Relaxed structures from a DFT study of these cases:
- a Si dangling bond (backed by three O) with added SH near the interface of SiO2 on the polar faces of 4H-SiC
- a Si dangling bond (backed by three O) near the interface of SiO2 on the polar faces of 4H-SiC

They can include metastable forms and reference structures, such as a clean host or a free molecule. Learned potentials proposed many of the starting structures, and made any amorphous part.

A periodic cell (C91H8O63SSi120), relaxed in r2SCAN:
283
Lattice="11.0972 0 0 -0.4268 11.089 0 -0.8096 0.6209 25.9901" pbc="T T T"
C 4.053 4.626 0.497
C 4.926 1.625 0.64
C 3.163 7.619 0.618
C 7.952 1.035 0.729
C 0.963 5.295 0.719
C 6.15 6.857 0.693
C 8.268 9.021 0.693
C 2.309 10.554 0.75
C 10.842 0.106 0.755
C 1.878 2.376 0.752
C 10.005 3.045 0.777
C 7.025 3.884 0.77
C 9.175 6.061 0.808
C 0.176 8.283 0.795
C 5.296 9.809 0.775
Si 3.619 2.891 1.226
Si 2.746 5.846 1.161
Si 6.588 2.169 1.342
Si 5.73 5.123 1.286
Si 7.845 7.315 1.345
Si 4.869 8.079 1.325
Si 1.888 8.812 1.334
Si 7.025 10.315 1.263
Si 1.451 0.655 1.371
Si 0.597 3.573 1.375
Si 8.729 4.312 1.383
Si -0.233 6.579 1.428
Si 9.975 9.493 1.369
Si 4.026 11.036 1.355
Si 9.625 1.359 1.487
C 2.744 5.838 3.118
C 6.587 2.147 3.23
C 3.613 2.893 3.156
C 5.721 5.107 3.188
C 7.868 7.314 3.228
C 4.871 8.067 3.21
C 1.898 8.8 3.224
C 7.027 10.307 3.185
C 4.028 11.031 3.235
C 1.461 0.664 3.253
C 9.595 1.383 3.323
C 0.612 3.604 3.255
C 8.729 4.352 3.256
C -0.228 6.567 3.282
C 9.993 9.516 3.252
Si 5.303 3.382 3.837
Si 2.334 4.121 3.815
Si 7.431 5.59 3.849
Si 4.442 6.336 3.818
Si 1.49 7.067 3.845
Si 6.584 8.567 3.831
Si 6.164 0.425 3.855
Si 3.178 1.174 3.851
Si 0.203 1.891 3.914
Si 8.291 2.628 3.884
Si 10.438 4.839 3.886
Si 9.575 7.8 3.882
Si 3.6 9.302 3.859
Si 0.612 10.022 3.874
Si 8.719 10.746 3.892
C 6.164 0.415 5.75
C 5.307 3.378 5.74
C 2.337 4.122 5.729
C 7.436 5.593 5.742
C 4.448 6.34 5.724
C 1.488 7.07 5.743
C 6.584 8.563 5.732
C 3.178 1.17 5.755
C 0.195 1.894 5.79
C 8.291 2.629 5.766
C 10.437 4.846 5.766
C 9.579 7.804 5.766
C 3.602 9.301 5.756
C 0.616 10.027 5.77
C 8.718 10.752 5.774
Si 1.476 0.666 6.4
Si 9.573 1.393 6.384
Si 6.58 2.136 6.376
Si 3.607 2.891 6.384
Si 0.634 3.626 6.379
Si 8.722 4.359 6.371
Si 5.724 5.109 6.36
Si 2.757 5.841 6.38
Si -0.222 6.576 6.369
Si 7.859 7.325 6.361
Si 4.879 8.064 6.369
Si 1.902 8.795 6.387
Si 10.005 9.53 6.396
Si 7.009 10.276 6.393
Si 4.031 11.024 6.388
C 8.725 4.359 8.25
C 5.721 5.112 8.245
C -0.217 6.582 8.247
C 7.857 7.333 8.239
C 1.474 0.671 8.291
C 9.572 1.393 8.258
C 6.576 2.129 8.261
C 3.609 2.887 8.286
C 0.64 3.629 8.259
C 2.755 5.842 8.28
C 4.882 8.064 8.266
C 1.903 8.797 8.278
C 10.006 9.536 8.281
C 7.009 10.281 8.287
C 4.03 11.022 8.287
Si 6.987 3.86 8.843
Si 9.157 6.116 8.83
Si 7.869 0.92 8.918
Si 4.878 1.654 8.942
Si 1.906 2.403 8.927
Si 10.034 3.109 8.853
Si 4.029 4.61 8.922
Si 1.049 5.348 8.913
Si 6.159 6.832 8.893
Si 3.184 7.566 8.919
Si 0.193 8.302 8.902
Si 8.291 9.047 8.905
Si 5.304 9.785 8.924
Si 2.327 10.524 8.916
Si -0.669 11.268 8.909
C 10.046 3.099 10.715
C 6.979 3.853 10.696
C 9.158 6.123 10.68
C 7.873 0.927 10.832
C 1.905 2.413 10.836
C 4.034 4.613 10.833
C 1.049 5.346 10.825
C 6.162 6.832 10.793
C 3.189 7.57 10.828
C 0.188 8.298 10.792
C 8.29 9.049 10.801
C 5.305 9.786 10.831
C 2.322 10.527 10.805
C -0.672 11.278 10.802
C 4.876 1.654 10.874
Si 8.728 4.358 11.112
Si 1.469 0.678 11.416
Si 5.766 5.096 11.406
Si -0.261 6.564 11.404
Si 7.877 7.303 11.398
Si 1.891 8.802 11.423
Si 10.009 9.546 11.401
Si 7.015 10.283 11.448
Si 9.583 1.43 11.458
Si 6.6 2.17 11.461
Si 3.599 2.905 11.513
Si 0.6 3.625 11.463
Si 2.761 5.847 11.467
Si 4.898 8.062 11.475
Si 4.016 11.001 11.484
C 8.734 4.344 12.837
C 1.474 0.681 13.274
C 5.811 5.087 13.291
C -0.287 6.538 13.307
C 7.897 7.276 13.296
C 1.871 8.799 13.295
C 10.012 9.564 13.27
C 7.016 10.286 13.339
C 9.582 1.458 13.437
C 6.615 2.185 13.397
C 0.561 3.629 13.417
C 2.781 5.863 13.377
C 4.917 8.057 13.423
C 4.014 10.983 13.405
C 3.582 2.927 13.484
Si 7.634 5.444 13.815
Si 8.353 2.885 13.895
Si 10.193 4.798 13.863
Si 1.416 7.078 13.91
Si 9.594 7.82 13.854
Si 0.613 10.048 13.892
Si 8.727 10.785 13.935
Si 6.162 0.435 13.969
Si 3.161 1.15 13.974
Si 0.223 1.877 14.001
Si 5.348 3.422 13.996
Si 4.551 6.302 13.952
Si 6.661 8.533 13.981
Si 3.548 9.219 14.037
Si 2.239 4.2 14.059
C 8.718 4.414 15.161
H 1.253 7.156 15.357
O 9.545 7.956 15.485
O 0.662 10.212 15.54
O 6.034 0.454 15.585
O 2.957 1.022 15.606
O 5.524 3.645 15.632
O 4.785 6.164 15.588
O 6.999 8.576 15.615
O 3.294 8.938 15.646
O 8.739 10.535 15.569
O 0.431 1.661 15.664
O 1.963 4.488 15.673
Si 8.502 9.024 16.138
Si 1.529 0.541 16.23
H 8.702 4.452 16.247
Si 5.163 4.92 16.574
Si 6.224 0.778 17.14
H 10.39 1.705 17.071
Si 2.371 5.122 17.118
O 2.453 6.738 17.119
Si 3.078 8.242 17.112
O 7.439 1.829 17.292
O 3.843 4.534 17.423
O 4.565 8.241 17.731
O 8.803 8.976 17.701
O 4.886 1.458 17.767
O 6.202 5.315 17.751
O 6.132 10.443 17.848
O 1.223 11.492 17.831
O 9.999 1.477 17.927
O 2.083 9.089 18.069
O 1.458 4.558 18.335
Si 8.613 2.147 18.36
O 8.775 3.768 18.474
Si 5.603 9.105 18.593
O 8.954 6.48 18.671
Si 8.419 7.994 18.92
Si 1.474 10.31 18.94
O 6.807 8.103 19.006
Si 4.52 2.211 19.159
O 2.947 2.562 19.257
O 5.423 3.497 19.449
Si 5.886 5.032 19.361
Si 8.747 5.064 19.446
Si 1.82 3.643 19.643
O 0.059 10.012 19.648
O 8.144 1.456 19.751
O 4.888 9.592 19.945
O 7.293 5.167 20.142
O 0.473 2.921 20.188
O 2.505 10.641 20.167
O 4.933 1.175 20.32
O 9.057 8.567 20.275
S 4.55 6.279 20.415
O 9.846 4.863 20.605
H 5.543 7.153 20.634
Si 4.055 10.758 20.666
Si 10.089 9.686 20.816
O 2.353 4.555 20.893
Si 8.64 1.155 21.256
Si -0.543 3.572 21.29
O 9.237 10.98 21.291
O 9.464 2.476 21.724
O 1.036 6.662 21.757
O -0.228 9.017 22.07
O 7.323 0.903 22.183
Si 1.613 5.202 22.186
O 4.513 10.628 22.216
O 0.364 4.18 22.509
Si 0.191 7.623 22.75
Si 5.606 11.499 23.057
O 9.954 6.795 23.198
O 2.501 5.462 23.515
O 5.199 1.544 23.818
O 1.143 7.904 24.037
O 8.816 4.46 24.097
O 4.131 3.692 24.226
O 9.752 2.029 24.31
O 5.063 5.989 24.305
O 3.931 8.186 24.261
O 6.67 8.238 24.27
O 2.374 10.113 24.326
O 8.702 10.37 24.326
O 6.156 10.644 24.3
O -0.01 11.238 24.324
O 2.61 1.585 24.363
Si 9.579 5.875 24.467
Si 3.67 5.162 24.599
Si 4.071 2.195 24.745
Si 5.311 7.508 24.814
Si 2.435 8.558 24.758
Si 7.311 9.662 24.83
Si 1.489 11.318 24.897
Si 9.623 11.623 24.88
Si 8.786 3.119 25.039
O 7.431 2.139 25.319
O -0.104 5.66 25.279
O 8.541 6.765 25.35
H 0.986 3.009 25.647
H 6.246 4.492 25.666
H -0.654 8.857 25.689
H 4.453 10.442 25.673

A periodic cell (C91H8O63SSi120), relaxed in r2SCAN:
283
Lattice="11.0972 0 0 -0.4268 11.089 0 -0.8096 0.6209 25.9901" pbc="T T T"
C 4.058 4.627 0.499
C 4.929 1.627 0.641
C 3.167 7.621 0.619
C 7.957 1.036 0.73
C 0.967 5.296 0.719
C 6.154 6.858 0.692
C 8.273 9.022 0.694
C 2.314 10.556 0.749
C 10.847 0.108 0.754
C 1.882 2.378 0.752
C 10.009 3.047 0.777
C 7.029 3.885 0.77
C 9.18 6.063 0.808
C 0.18 8.285 0.795
C 5.3 9.811 0.775
Si 3.623 2.892 1.227
Si 2.751 5.848 1.161
Si 6.592 2.171 1.341
Si 5.734 5.125 1.286
Si 7.849 7.317 1.345
Si 4.874 8.08 1.325
Si 1.893 8.814 1.334
Si 7.03 10.316 1.262
Si 1.455 0.657 1.371
Si 0.601 3.574 1.375
Si 8.734 4.313 1.382
Si -0.229 6.581 1.427
Si 9.98 9.495 1.368
Si 4.03 11.038 1.355
Si 9.63 1.361 1.486
C 2.748 5.84 3.118
C 6.592 2.148 3.229
C 3.618 2.894 3.157
C 5.726 5.108 3.188
C 7.873 7.316 3.228
C 4.875 8.069 3.21
C 1.903 8.802 3.224
C 7.032 10.309 3.184
C 4.032 11.032 3.235
C 1.466 0.665 3.253
C 9.599 1.385 3.322
C 0.616 3.606 3.255
C 8.733 4.353 3.256
C -0.224 6.569 3.281
C 9.997 9.518 3.251
Si 5.307 3.384 3.836
Si 2.338 4.123 3.814
Si 7.435 5.591 3.848
Si 4.446 6.338 3.817
Si 1.495 7.069 3.844
Si 6.589 8.568 3.83
Si 6.168 0.426 3.854
Si 3.182 1.175 3.85
Si 0.208 1.893 3.913
Si 8.296 2.63 3.884
Si 10.443 4.841 3.885
Si 9.579 7.801 3.882
Si 3.604 9.304 3.859
Si 0.617 10.023 3.873
Si 8.724 10.748 3.891
C 6.168 0.416 5.749
C 5.311 3.38 5.739
C 2.342 4.124 5.729
C 7.44 5.595 5.741
C 4.452 6.342 5.723
C 1.492 7.072 5.742
C 6.588 8.565 5.731
C 3.183 1.172 5.755
C 0.199 1.896 5.789
C 8.295 2.631 5.765
C 10.441 4.848 5.765
C 9.583 7.806 5.765
C 3.606 9.303 5.755
C 0.62 10.028 5.769
C 8.722 10.754 5.773
Si 1.48 0.668 6.399
Si 9.577 1.395 6.383
Si 6.584 2.138 6.375
Si 3.611 2.892 6.383
Si 0.639 3.628 6.378
Si 8.726 4.36 6.37
Si 5.728 5.11 6.358
Si 2.761 5.843 6.378
Si -0.217 6.577 6.368
Si 7.863 7.327 6.36
Si 4.883 8.066 6.368
Si 1.906 8.797 6.386
Si 10.009 9.531 6.395
Si 7.014 10.277 6.392
Si 4.036 11.026 6.387
C 8.73 4.36 8.248
C 5.726 5.114 8.244
C -0.213 6.584 8.245
C 7.861 7.335 8.237
C 1.479 0.673 8.29
C 9.576 1.394 8.257
C 6.581 2.13 8.26
C 3.613 2.889 8.284
C 0.644 3.631 8.258
C 2.759 5.844 8.279
C 4.886 8.066 8.265
C 1.907 8.799 8.277
C 10.011 9.538 8.28
C 7.014 10.283 8.285
C 4.035 11.024 8.285
Si 6.992 3.862 8.841
Si 9.162 6.117 8.829
Si 7.873 0.921 8.917
Si 4.882 1.655 8.94
Si 1.91 2.404 8.925
Si 10.039 3.11 8.852
Si 4.034 4.612 8.92
Si 1.053 5.349 8.911
Si 6.164 6.834 8.891
Si 3.189 7.568 8.917
Si 0.197 8.304 8.9
Si 8.296 9.049 8.904
Si 5.308 9.787 8.923
Si 2.331 10.526 8.915
Si -0.664 11.27 8.908
C 10.051 3.101 10.714
C 6.984 3.855 10.694
C 9.162 6.124 10.679
C 7.877 0.928 10.83
C 1.909 2.414 10.834
C 4.039 4.614 10.83
C 1.053 5.347 10.823
C 6.166 6.834 10.791
C 3.194 7.572 10.826
C 0.193 8.3 10.791
C 8.295 9.05 10.8
C 5.309 9.788 10.829
C 2.327 10.528 10.804
C -0.667 11.28 10.8
C 4.88 1.656 10.872
Si 8.732 4.36 11.11
Si 1.473 0.68 11.414
Si 5.771 5.098 11.402
Si -0.256 6.566 11.402
Si 7.882 7.305 11.396
Si 1.896 8.803 11.421
Si 10.014 9.548 11.399
Si 7.02 10.284 11.447
Si 9.587 1.432 11.457
Si 6.605 2.171 11.459
Si 3.602 2.907 11.509
Si 0.604 3.627 11.461
Si 2.765 5.849 11.463
Si 4.903 8.064 11.473
Si 4.021 11.002 11.482
C 8.739 4.346 12.835
C 1.478 0.683 13.272
C 5.816 5.088 13.288
C -0.282 6.539 13.305
C 7.902 7.278 13.293
C 1.877 8.801 13.295
C 10.017 9.566 13.268
C 7.021 10.287 13.339
C 9.586 1.46 13.436
C 6.619 2.186 13.395
C 0.565 3.631 13.415
C 2.784 5.865 13.373
C 4.922 8.06 13.421
C 4.019 10.985 13.403
C 3.585 2.928 13.479
Si 7.638 5.446 13.812
Si 8.357 2.886 13.893
Si 10.197 4.799 13.861
Si 4.555 6.305 13.945
Si 1.422 7.079 13.907
Si 9.6 7.821 13.851
Si 0.618 10.05 13.891
Si 8.731 10.786 13.935
Si 6.166 0.437 13.969
Si 3.165 1.152 13.971
Si 0.227 1.879 13.999
Si 5.351 3.423 13.99
Si 6.668 8.535 13.981
Si 3.554 9.221 14.035
Si 2.243 4.202 14.054
C 8.722 4.415 15.16
H 1.265 7.154 15.356
O 9.554 7.955 15.481
O 0.67 10.216 15.539
O 6.032 0.459 15.583
O 2.962 1.029 15.604
O 5.519 3.645 15.627
O 4.782 6.169 15.58
O 7.01 8.574 15.614
O 3.304 8.939 15.647
O 8.746 10.535 15.568
O 0.434 1.665 15.662
O 1.97 4.491 15.671
Si 8.513 9.023 16.14
Si 1.535 0.547 16.228
H 8.704 4.454 16.246
Si 5.168 4.925 16.562
Si 6.229 0.764 17.143
H 10.39 1.706 17.074
Si 2.374 5.125 17.114
O 2.455 6.744 17.135
Si 3.084 8.251 17.114
O 7.439 1.823 17.294
O 3.851 4.552 17.425
O 6.218 5.325 17.726
O 4.562 8.235 17.75
O 8.834 8.973 17.699
O 4.891 1.434 17.783
O 6.145 10.423 17.831
O 1.229 11.502 17.829
O 10 1.478 17.93
O 2.086 9.096 18.07
O 1.471 4.566 18.343
Si 8.611 2.144 18.362
O 8.774 3.764 18.48
Si 5.617 9.094 18.606
O 8.969 6.476 18.671
Si 8.436 7.994 18.917
Si 1.483 10.323 18.941
O 6.832 8.108 18.992
Si 4.534 2.216 19.162
O 2.962 2.576 19.257
Si 5.905 5.04 19.333
O 5.451 3.5 19.414
Si 8.754 5.064 19.45
Si 1.826 3.642 19.65
H 3.574 6.18 19.735
O 0.07 10.025 19.653
O 8.144 1.449 19.752
O 4.907 9.63 19.939
O 7.297 5.169 20.142
O 0.48 2.917 20.191
O 2.516 10.655 20.165
O 4.933 1.203 20.347
O 9.081 8.561 20.273
S 4.707 6.384 20.417
O 9.853 4.86 20.608
Si 4.065 10.777 20.67
Si -0.997 9.688 20.816
O 2.346 4.559 20.902
Si 8.642 1.149 21.257
Si -0.54 3.567 21.292
O 9.24 10.977 21.293
O 9.466 2.472 21.723
O 1.042 6.661 21.762
O -0.214 9.022 22.072
O 7.328 0.9 22.187
Si 1.607 5.197 22.199
O 4.512 10.634 22.222
O 0.36 4.175 22.518
Si 0.196 7.626 22.754
Si 5.61 11.499 23.061
O 9.959 6.797 23.199
O 2.498 5.46 23.524
O 5.207 1.546 23.823
O 1.148 7.904 24.041
O 8.819 4.462 24.097
O 4.134 3.693 24.226
O 9.757 2.031 24.31
O 5.065 5.99 24.304
O 3.935 8.188 24.262
O 6.676 8.238 24.272
O 2.377 10.115 24.326
O 8.707 10.371 24.326
O 6.159 10.644 24.304
O -0.006 11.24 24.324
O 2.614 1.587 24.363
Si 9.582 5.876 24.467
Si 3.674 5.162 24.603
Si 4.075 2.196 24.746
Si 5.315 7.51 24.812
Si 2.44 8.56 24.759
Si 7.315 9.662 24.831
Si 1.493 11.32 24.897
Si 9.627 11.625 24.88
Si 8.79 3.121 25.039
O 7.437 2.139 25.32
O -0.1 5.66 25.279
O 8.546 6.768 25.35
H 0.992 3.01 25.647
H 6.25 4.494 25.666
H -0.649 8.859 25.689
H 4.458 10.444 25.673

A periodic cell (C91H8O63SSi120), relaxed in HSE06:
283
Lattice="11.0972 0 0 -0.4268 11.089 0 -0.8096 0.6209 25.9901" pbc="T T T"
C 4.055 4.628 0.511
C 3.163 7.621 0.635
C 7.96 1.044 0.743
C 4.933 1.627 0.658
C 0.964 5.297 0.732
C 6.15 6.86 0.713
C 8.269 9.028 0.711
C 10.847 0.111 0.779
C 1.883 2.378 0.773
C 10.01 3.048 0.803
C 7.028 3.888 0.789
C 9.18 6.066 0.816
C 0.179 8.287 0.815
C 5.302 9.814 0.791
C 2.314 10.558 0.771
Si 3.625 2.893 1.243
Si 2.748 5.847 1.178
Si 5.731 5.125 1.301
Si 4.871 8.083 1.341
Si 7.03 10.324 1.282
Si 1.456 0.659 1.393
Si 6.593 2.173 1.363
Si 0.603 3.576 1.397
Si 8.733 4.317 1.401
Si -0.23 6.582 1.446
Si 7.849 7.319 1.358
Si 1.891 8.816 1.353
Si 9.977 9.497 1.387
Si 4.031 11.04 1.372
Si 9.629 1.362 1.51
C 2.748 5.84 3.13
C 6.591 2.15 3.246
C 3.619 2.895 3.169
C 5.724 5.109 3.201
C 7.872 7.318 3.239
C 4.874 8.07 3.223
C 1.903 8.803 3.239
C 7.031 10.311 3.198
C 4.033 11.034 3.249
C 1.466 0.666 3.27
C 9.599 1.386 3.342
C 0.617 3.607 3.272
C 8.733 4.356 3.271
C -0.224 6.57 3.298
C 9.996 9.519 3.267
Si 5.307 3.386 3.849
Si 2.34 4.123 3.826
Si 4.445 6.339 3.828
Si 6.589 8.57 3.84
Si 6.169 0.427 3.868
Si 3.183 1.177 3.863
Si 0.209 1.893 3.928
Si 8.296 2.632 3.897
Si 10.443 4.842 3.898
Si 7.434 5.593 3.859
Si 1.496 7.07 3.856
Si 9.579 7.802 3.893
Si 3.604 9.305 3.871
Si 0.616 10.024 3.886
Si 8.723 10.748 3.905
C 5.311 3.38 5.747
C 2.343 4.125 5.736
C 7.44 5.595 5.749
C 4.452 6.343 5.73
C 1.493 7.072 5.75
C 6.588 8.565 5.738
C 6.169 0.416 5.758
C 3.183 1.173 5.763
C 0.2 1.896 5.8
C 8.295 2.631 5.775
C 10.442 4.848 5.774
C 9.583 7.806 5.773
C 3.607 9.304 5.763
C 0.62 10.028 5.778
C 8.722 10.753 5.783
Si 1.481 0.668 6.406
Si 9.577 1.395 6.388
Si 6.584 2.137 6.38
Si 3.612 2.893 6.39
Si 0.64 3.628 6.383
Si 8.726 4.361 6.375
Si 5.728 5.111 6.363
Si 2.762 5.843 6.385
Si -0.216 6.578 6.372
Si 7.863 7.327 6.364
Si 4.884 8.066 6.372
Si 1.907 8.797 6.391
Si 10.009 9.531 6.401
Si 7.014 10.277 6.398
Si 4.036 11.026 6.393
C 5.726 5.114 8.245
C -0.211 6.583 8.246
C 7.861 7.335 8.238
C 1.48 0.673 8.293
C 9.577 1.393 8.258
C 6.581 2.129 8.262
C 3.614 2.888 8.287
C 0.646 3.63 8.259
C 8.731 4.359 8.251
C 2.761 5.843 8.281
C 4.887 8.066 8.266
C 1.908 8.798 8.28
C 10.011 9.537 8.283
C 7.014 10.282 8.288
C 4.035 11.023 8.288
Si 10.041 3.108 8.848
Si 6.991 3.861 8.837
Si 9.163 6.118 8.824
Si 7.874 0.921 8.917
Si 4.883 1.655 8.943
Si 1.912 2.404 8.926
Si 4.035 4.61 8.921
Si 1.055 5.348 8.912
Si 6.164 6.833 8.89
Si 3.19 7.567 8.917
Si 0.199 8.303 8.899
Si 8.296 9.049 8.903
Si 5.309 9.786 8.923
Si 2.332 10.525 8.915
Si -0.663 11.269 8.907
C 10.054 3.097 10.707
C 6.983 3.852 10.686
C 9.164 6.125 10.67
C 7.878 0.928 10.826
C 1.911 2.414 10.831
C 4.04 4.612 10.827
C 1.055 5.345 10.819
C 6.167 6.833 10.786
C 3.195 7.57 10.821
C 0.195 8.297 10.786
C 8.295 9.049 10.795
C 5.31 9.786 10.826
C 2.329 10.527 10.801
C -0.667 11.279 10.796
C 4.881 1.654 10.87
Si 8.733 4.358 11.089
Si 1.474 0.679 11.405
Si 5.772 5.097 11.395
Si -0.255 6.564 11.393
Si 7.884 7.302 11.386
Si 1.897 8.801 11.413
Si 10.015 9.546 11.389
Si 7.02 10.284 11.438
Si 9.589 1.43 11.451
Si 6.606 2.171 11.453
Si 3.604 2.906 11.507
Si 0.605 3.624 11.455
Si 2.767 5.847 11.457
Si 4.903 8.062 11.467
Si 4.022 11.001 11.479
C 8.741 4.343 12.812
C 1.479 0.681 13.261
C 5.821 5.087 13.276
C -0.281 6.533 13.291
C 7.904 7.273 13.279
C 1.877 8.798 13.283
C 10.018 9.562 13.254
C 7.021 10.285 13.326
C 9.586 1.458 13.424
C 6.622 2.186 13.385
C 0.565 3.628 13.405
C 2.788 5.863 13.362
C 4.923 8.057 13.41
C 4.02 10.982 13.398
C 3.587 2.928 13.474
Si 10.197 4.796 13.839
Si 7.642 5.441 13.791
Si 9.601 7.817 13.834
Si 8.36 2.886 13.871
Si 4.559 6.301 13.936
Si 1.423 7.076 13.892
Si 0.619 10.048 13.874
Si 8.733 10.78 13.919
Si 6.169 0.437 13.959
Si 3.164 1.15 13.961
Si 0.228 1.875 13.988
Si 5.355 3.425 13.98
Si 2.243 4.202 14.044
Si 6.67 8.531 13.961
Si 3.553 9.216 14.025
C 8.726 4.412 15.128
H 1.262 7.15 15.34
O 9.554 7.947 15.462
O 0.667 10.211 15.518
O 8.747 10.522 15.548
O 6.051 0.466 15.573
O 2.955 1.021 15.59
O 0.432 1.655 15.648
O 5.533 3.653 15.612
O 4.793 6.163 15.568
O 7.011 8.568 15.589
O 3.298 8.931 15.633
O 1.964 4.495 15.655
Si 8.51 9.012 16.113
Si 1.53 0.536 16.211
H 8.713 4.45 16.212
Si 5.166 4.922 16.555
Si 6.228 0.782 17.131
H 10.399 1.721 17.056
Si 2.375 5.127 17.099
O 2.455 6.741 17.099
Si 3.076 8.244 17.1
O 7.449 1.817 17.299
O 3.845 4.538 17.398
O 6.197 5.313 17.737
O 4.554 8.254 17.734
O 8.805 8.956 17.675
O 4.894 1.471 17.751
O 6.116 10.445 17.838
O 1.223 11.478 17.81
O 10.011 1.496 17.912
O 2.072 9.08 18.053
O 1.472 4.568 18.323
Si 8.624 2.15 18.355
O 8.775 3.771 18.46
Si 5.602 9.108 18.591
O 8.955 6.476 18.676
Si 8.42 7.992 18.904
Si 1.478 10.304 18.926
O 6.81 8.11 18.991
Si 4.519 2.216 19.142
O 2.949 2.571 19.243
Si 5.884 5.032 19.345
O 5.415 3.503 19.438
Si 8.745 5.057 19.441
Si 1.829 3.656 19.631
O 0.072 10.015 19.654
O 8.176 1.463 19.752
O 4.905 9.597 19.95
O 7.289 5.159 20.127
O 2.519 10.633 20.142
O 0.485 2.935 20.172
O 4.93 1.178 20.298
O 9.062 8.573 20.251
S 4.566 6.283 20.407
O 9.834 4.843 20.605
H 5.567 7.141 20.64
Si 4.062 10.764 20.654
Si -1.002 9.678 20.81
O 2.361 4.565 20.882
Si 8.658 1.149 21.257
Si -0.531 3.565 21.282
O 9.237 10.964 21.291
O 9.499 2.455 21.731
O 1.044 6.654 21.772
O -0.234 8.994 22.063
O 7.332 0.911 22.175
Si 1.625 5.194 22.185
O 4.518 10.653 22.205
O 0.379 4.171 22.496
Si 0.199 7.614 22.761
Si 5.616 11.51 23.052
O 9.969 6.785 23.224
O 2.51 5.439 23.518
O 5.211 1.545 23.829
O 1.154 7.907 24.04
O 8.822 4.461 24.131
O 9.746 2.03 24.337
O 4.151 3.693 24.251
O 5.058 5.998 24.323
O 3.933 8.196 24.285
O 6.67 8.243 24.302
O 2.368 10.117 24.348
O 6.168 10.647 24.288
O 2.625 1.586 24.386
O 8.71 10.374 24.358
O -0.005 11.256 24.351
Si 9.585 5.874 24.494
Si 3.674 5.16 24.613
Si 4.085 2.195 24.761
Si 5.308 7.515 24.837
Si 2.435 8.563 24.776
Si 7.311 9.671 24.847
Si 1.494 11.326 24.92
Si 9.626 11.629 24.907
Si 8.789 3.12 25.07
O -0.104 5.665 25.312
O 7.437 2.144 25.358
O 8.551 6.764 25.375
H 0.991 3.007 25.669
H 6.248 4.495 25.686
H -0.65 8.863 25.711
H 4.463 10.447 25.689
